Relaxed structures: V10MnCuSi4

Hydrostatic pressure was applied to V10MnCuSi4. The atoms and the lattice relaxed at each pressure.

V10MnCuSi4 (I-42m), relaxed in BEEF-vdW (VASP):
{"group": "I-42m", "cell": {"a": 6.587, "c": 9.373}, "sites": [["Cu", "2a", 0, 0, 0], ["Mn", "2b", 0, 0, 0.5], ["Si", "8i", 0.2496, 0.2496, 0.1257], ["V", "4e", 0, 0, 0.2622], ["V", "16j", 0.123, 0.3737, 0.3729]]}

V10MnCuSi4 (I-42m), at 5 GPa, relaxed in r2SCAN (VASP):
{"group": "I-42m", "cell": {"a": 6.503, "c": 9.258}, "sites": [["Cu", "2a", 0, 0, 0], ["Mn", "2b", 0, 0, 0.5], ["Si", "8i", 0.249, 0.249, 0.1251], ["V", "4e", 0, 0, 0.2622], ["V", "16j", 0.1232, 0.3735, 0.3728]]}

V10MnCuSi4 (I-42m), at 5 GPa, relaxed in PBEsol (VASP):
{"group": "I-42m", "cell": {"a": 6.461, "c": 9.221}, "sites": [["Cu", "2a", 0, 0, 0], ["Mn", "2b", 0, 0, 0.5], ["Si", "8i", 0.249, 0.249, 0.1252], ["V", "4e", 0, 0, 0.2624], ["V", "16j", 0.1235, 0.3739, 0.3729]]}

V10MnCuSi4 (I-42m), at 5 GPa, relaxed in BEEF-vdW (VASP):
{"group": "I-42m", "cell": {"a": 6.532, "c": 9.304}, "sites": [["Cu", "2a", 0, 0, 0], ["Mn", "2b", 0, 0, 0.5], ["Si", "8i", 0.2494, 0.2494, 0.1256], ["V", "4e", 0, 0, 0.2619], ["V", "16j", 0.1233, 0.3738, 0.373]]}

V10MnCuSi4 (I-42m), at 10 GPa, relaxed in r2SCAN (VASP):
{"group": "I-42m", "cell": {"a": 6.455, "c": 9.2}, "sites": [["Cu", "2a", 0, 0, 0], ["Mn", "2b", 0, 0, 0.5], ["Si", "8i", 0.2489, 0.2489, 0.125], ["V", "4e", 0, 0, 0.262], ["V", "16j", 0.1235, 0.3736, 0.3729]]}

V10MnCuSi4 (I-42m), at 10 GPa, relaxed in PBEsol (VASP):
{"group": "I-42m", "cell": {"a": 6.414, "c": 9.164}, "sites": [["Cu", "2a", 0, 0, 0], ["Mn", "2b", 0, 0, 0.5], ["Si", "8i", 0.2489, 0.2489, 0.125], ["V", "4e", 0, 0, 0.2622], ["V", "16j", 0.1237, 0.374, 0.373]]}

V10MnCuSi4 (I-42m), at 10 GPa, relaxed in BEEF-vdW (VASP):
{"group": "I-42m", "cell": {"a": 6.481, "c": 9.244}, "sites": [["Cu", "2a", 0, 0, 0], ["Mn", "2b", 0, 0, 0.5], ["Si", "8i", 0.2493, 0.2493, 0.1254], ["V", "4e", 0, 0, 0.2616], ["V", "16j", 0.1236, 0.374, 0.3731]]}

V10MnCuSi4 (I-42m), at 20 GPa, relaxed in r2SCAN (VASP):
{"group": "I-42m", "cell": {"a": 6.371, "c": 9.098}, "sites": [["Cu", "2a", 0, 0, 0], ["Mn", "2b", 0, 0, 0.5], ["Si", "8i", 0.2487, 0.2487, 0.1247], ["V", "4e", 0, 0, 0.2617], ["V", "16j", 0.1238, 0.3739, 0.3731]]}

V10MnCuSi4 (I-42m), at 20 GPa, relaxed in PBEsol (VASP):
{"group": "I-42m", "cell": {"a": 6.333, "c": 9.06}, "sites": [["Cu", "2a", 0, 0, 0], ["Mn", "2b", 0, 0, 0.5], ["Si", "8i", 0.2487, 0.2487, 0.1248], ["V", "4e", 0, 0, 0.2618], ["V", "16j", 0.124, 0.3741, 0.3732]]}

V10MnCuSi4 (I-42m), at 20 GPa, relaxed in BEEF-vdW (VASP):
{"group": "I-42m", "cell": {"a": 6.394, "c": 9.133}, "sites": [["Cu", "2a", 0, 0, 0], ["Mn", "2b", 0, 0, 0.5], ["Si", "8i", 0.2491, 0.2491, 0.1251], ["V", "4e", 0, 0, 0.2613], ["V", "16j", 0.1239, 0.3742, 0.3733]]}
